Relaxed structures: Cmcm TiSi2(021) on R3c Ag3AsSe3(11-20)

4 cells of TiSi2(021) on 2 of Ag3AsSe3(11-20), with [100] along [1-10-1]; the film is strained by +4.1% and +1.6% in the plane and −0.9% along its normal. The learned potential PET-MAD placed the film on the substrate, for up to three pairs of terminations. DFT then relaxed up to 6 Å on each side of the interface, with the rest of the substrate held and the rest of the film rigid, and the same atoms of each slab alone.

The interface (48 Ag, 16 As, 48 Se, 64 Si and 32 Ti atoms), relaxed in r2SCAN+rVV10:
208
Lattice="7.1638 0 0 -0.1674 15.8674 0 0 0 48" pbc="T T F"
Se 2.589 0.184 6.688
Se 6.087 8.117 6.688
Se 4.014 4.01 7.261
Se 0.349 11.944 7.261
Ag 4.041 6.663 7.379
Ag 0.375 14.596 7.379
Ag 0.713 1.502 7.693
Ag 4.211 9.436 7.693
Se 1.609 6.748 8.617
Se 5.107 14.681 8.617
As 3.807 0.775 8.687
As 0.142 8.708 8.687
Ag 1.893 3.821 8.754
Ag 5.391 11.754 8.754
As 5.469 4.712 9.007
As 1.803 12.645 9.007
Se 6.845 2.76 9.581
Se 3.179 10.694 9.581
Ag 3.541 7.654 10.122
Ag -0.125 15.587 10.122
Se 2.557 0.07 10.705
Se 6.056 8.004 10.705
Se 3.93 4.34 10.853
Se 0.265 12.274 10.853
Ag 1.257 5.85 11.044
Ag 4.755 13.783 11.044
Ag 1.863 2.37 11.65
Ag 5.361 10.304 11.65
Ag 5.138 2.389 12.165
Ag 1.472 10.323 12.165
Ag 5.187 5.526 12.686
Ag 1.522 13.46 12.686
Se 6.269 0.176 12.756
Se 2.604 8.11 12.756
Se 0.558 4.274 12.943
Se 4.056 12.207 12.943
Ag 0.161 7.743 13.483
Ag 3.659 15.676 13.483
Se 3.593 2.936 14.483
Se -0.073 10.869 14.483
As 0.408 0.924 14.67
As 2.157 4.891 14.67
As 3.906 8.858 14.67
As 5.655 12.825 14.67
Se 5.342 6.902 14.857
Se 1.676 14.836 14.857
Ag 5.575 3.776 15.858
Ag 1.91 11.71 15.858
Se 5.973 0.307 16.398
Se 2.307 8.24 16.398
Se 0.855 4.143 16.585
Se 4.353 12.076 16.585
Ag 3.438 1.56 16.654
Ag 6.936 9.493 16.654
Ag 6.887 6.356 17.175
Ag 3.222 14.29 17.175
Ag 3.305 6.356 17.842
Ag 6.804 14.29 17.842
Ag 7.02 1.56 18.363
Se 4.437 4.143 18.432
Ag 3.355 9.493 18.363
Se 0.771 12.076 18.432
Se 2.391 0.307 18.619
Se 5.889 8.24 18.619
Ag 1.994 3.776 19.159
Ag 5.492 11.71 19.159
Se 1.76 6.902 20.16
Se 5.258 14.836 20.16
As 3.99 0.924 20.347
As 5.739 4.891 20.347
As 0.324 8.858 20.347
As 2.073 12.825 20.347
Se 0.011 2.936 20.534
Se 3.509 10.869 20.534
Ag 3.743 7.743 21.534
Ag 0.077 15.676 21.534
Se 4.14 4.274 22.074
Se 0.474 12.207 22.074
Se 2.688 0.176 22.261
Ag 1.605 5.526 22.331
Se 6.186 8.11 22.261
Ag 5.104 13.46 22.331
Ag 1.556 2.389 22.852
Ag 5.054 10.323 22.852
Ag 5.324 2.371 23.397
Ag 1.955 10.55 23.37
Se 6.435 0.161 24.033
Ag 5.096 5.464 24.09
Se 2.51 8.165 24.068
Ag 1.429 13.377 24.243
Se 0.677 4.319 24.405
Se 4.281 12.282 24.453
Ag -0.089 8.87 24.601
Ag 3.813 15.248 24.556
As 6.384 12.922 25.703
As 0.832 0.962 25.77
Se 3.913 2.896 25.764
Se 5.391 7.162 25.933
As 2.467 4.8 25.991
As 3.522 8.73 26.165
Se 7.018 10.733 26.353
Se 1.967 14.915 26.374
Se 6.162 0.711 27.387
Se 1.78 7.527 27.413
Ag 5.49 3.614 27.832
Se 3.357 12.163 28.031
Se 1.165 3.834 28.064
Ag 6.352 14.072 28.119
Ag 3.166 2.059 28.224
Ag 5.33 6.415 28.346
Ag 5.369 10.544 28.413
Ag 1.267 10.746 28.572
Si 6.999 0.592 29.633
Si 1.578 8.437 29.579
Si 3.45 0.205 29.699
Si 5.183 8.466 29.683
Si 6.906 12.692 30.027
Si 5.191 4.735 30.069
Si 1.547 5.022 30.071
Si 3.325 13.016 30.135
Ti 1.587 2.177 30.701
Ti 5.218 2.15 30.744
Ti 3.321 10.203 30.699
Ti 6.928 10.119 30.817
Ti 3.384 6.82 30.959
Ti 6.939 6.821 30.989
Ti 1.44 14.74 31.006
Ti 5.124 14.752 31.02
Si 3.36 4.069 31.433
Si 6.982 4.065 31.497
Si 5.113 12.047 31.504
Si 1.538 12.051 31.505
Si 1.585 8.7 31.947
Si 3.409 0.788 31.958
Si 7.011 0.776 32.001
Si 5.12 8.719 31.973
Si 1.587 6.47 32.778
Si 5.159 6.454 32.775
Si 3.286 14.421 32.8
Si 6.871 14.377 32.8
Si 1.608 3.201 33.141
Si 5.182 3.206 33.143
Si 3.325 11.154 33.148
Si 6.91 11.169 33.176
Ti 1.636 0.541 33.824
Ti 5.218 0.548 33.816
Ti 3.343 8.479 33.811
Ti 6.933 8.489 33.802
Ti 3.378 5.026 34.038
Ti 6.968 5.034 34.053
Ti 1.517 12.982 34.07
Ti 5.088 12.976 34.067
Si 3.407 2.383 34.69
Si 6.989 2.386 34.691
Si 1.542 10.326 34.693
Si 5.117 10.321 34.695
Si 1.566 7.075 35.09
Si 5.148 7.075 35.09
Si 3.273 15.009 35.09
Si 6.855 15.009 35.09
Si 1.596 4.786 35.909
Si 5.178 4.786 35.909
Si 3.303 12.719 35.909
Si 6.885 12.719 35.909
Si 1.626 1.533 36.285
Si 5.208 1.533 36.285
Si 3.333 9.467 36.285
Si 6.915 9.467 36.285
Ti 3.359 6.83 36.901
Ti 6.941 6.83 36.901
Ti 1.484 14.764 36.901
Ti 5.066 14.764 36.901
Ti 3.399 3.366 37.152
Ti 6.981 3.366 37.152
Ti 1.525 11.3 37.152
Ti 5.107 11.3 37.152
Si 3.425 0.726 37.818
Si 7.007 0.726 37.818
Si 1.55 8.66 37.818
Si 5.132 8.66 37.818
Si 1.581 5.461 38.226
Si 5.163 5.461 38.226
Si 3.288 13.395 38.226
Si 6.87 13.395 38.226
Si 1.612 3.185 39.007
Si 5.194 3.185 39.007
Si 3.319 11.119 39.007
Si 6.901 11.119 39.007
Si 3.345 7.768 39.446
Si 6.927 7.768 39.446
Si 1.471 15.702 39.446
Si 5.053 15.702 39.446
Ti 3.379 5.091 40.053
Ti 6.961 5.091 40.053
Ti 1.504 13.025 40.053
Ti 5.086 13.025 40.053
Ti 3.415 1.705 40.246
Ti 6.997 1.705 40.246
Ti 1.541 9.638 40.246
Ti 5.123 9.638 40.246
Si 1.553 7.056 40.929
Si 5.135 7.056 40.929
Si 3.26 14.989 40.929
Si 6.842 14.989 40.929
Si 1.611 3.357 41.303
Si 5.193 3.357 41.303
Si 3.319 11.291 41.303
Si 6.901 11.291 41.303

The strained slab of Cmcm TiSi2(021) alone (64 Si and 32 Ti atoms), relaxed in r2SCAN+rVV10:
96
Lattice="7.1638 0 0 -0.1674 15.8674 0 0 0 25.6" pbc="T T F"
Si 3.476 0.555 6.991
Si 7.058 0.555 6.991
Si 1.602 8.489 6.991
Si 5.184 8.489 6.991
Si 1.661 4.835 7.279
Si 5.243 4.835 7.279
Si 3.368 12.768 7.279
Si 6.95 12.768 7.279
Ti 1.675 2.221 8.016
Ti 5.257 2.221 8.016
Ti 3.382 10.155 8.016
Ti 6.964 10.155 8.016
Ti 3.412 6.804 8.263
Ti 6.994 6.804 8.263
Ti 1.538 14.738 8.263
Ti 5.119 14.738 8.263
Si 3.451 4.115 8.775
Si 7.033 4.115 8.775
Si 1.577 12.049 8.775
Si 5.159 12.049 8.775
Si 3.478 0.72 9.277
Si 7.06 0.72 9.277
Si 1.603 8.654 9.277
Si 5.185 8.654 9.276
Si 1.629 6.395 10.061
Si 5.211 6.395 10.061
Si 3.336 14.328 10.061
Si 6.918 14.328 10.061
Si 1.664 3.235 10.446
Si 5.246 3.235 10.446
Si 3.371 11.169 10.446
Si 6.953 11.169 10.446
Ti 1.687 0.562 11.116
Ti 5.269 0.562 11.116
Ti 3.395 8.496 11.116
Ti 6.976 8.496 11.116
Ti 3.434 5.039 11.385
Ti 7.016 5.039 11.385
Ti 1.559 12.973 11.385
Ti 5.141 12.973 11.385
Si 3.46 2.398 11.998
Si 7.042 2.398 11.998
Si 1.585 10.332 11.998
Si 5.167 10.332 11.998
Si 1.616 7.078 12.392
Si 5.198 7.078 12.392
Si 3.323 15.012 12.392
Si 6.905 15.012 12.392
Si 1.645 4.789 13.211
Si 5.227 4.789 13.211
Si 3.353 12.722 13.211
Si 6.935 12.722 13.211
Si 1.676 1.536 13.586
Si 5.258 1.536 13.586
Si 3.383 9.47 13.586
Si 6.965 9.47 13.586
Ti 3.409 6.833 14.203
Ti 6.991 6.833 14.203
Ti 1.534 14.766 14.203
Ti 5.116 14.766 14.203
Ti 3.449 3.369 14.454
Ti 7.031 3.369 14.454
Ti 1.575 11.303 14.454
Ti 5.156 11.303 14.454
Si 3.475 0.729 15.12
Si 7.057 0.729 15.12
Si 1.6 8.663 15.12
Si 5.182 8.663 15.12
Si 1.631 5.464 15.528
Si 5.213 5.464 15.528
Si 3.338 13.398 15.528
Si 6.92 13.398 15.528
Si 1.662 3.188 16.309
Si 5.244 3.188 16.309
Si 3.369 11.122 16.309
Si 6.951 11.122 16.309
Si 3.395 7.771 16.747
Si 6.977 7.771 16.747
Si 1.52 15.704 16.747
Si 5.102 15.704 16.747
Ti 3.429 5.094 17.355
Ti 7.011 5.094 17.355
Ti 1.554 13.028 17.355
Ti 5.136 13.028 17.355
Ti 3.465 1.708 17.548
Ti 7.047 1.708 17.548
Ti 1.591 9.641 17.548
Ti 5.172 9.641 17.548
Si 1.603 7.059 18.231
Si 5.185 7.059 18.231
Si 3.31 14.992 18.231
Si 6.892 14.992 18.231
Si 1.661 3.36 18.605
Si 5.243 3.36 18.605
Si 3.369 11.294 18.605
Si 6.95 11.294 18.605
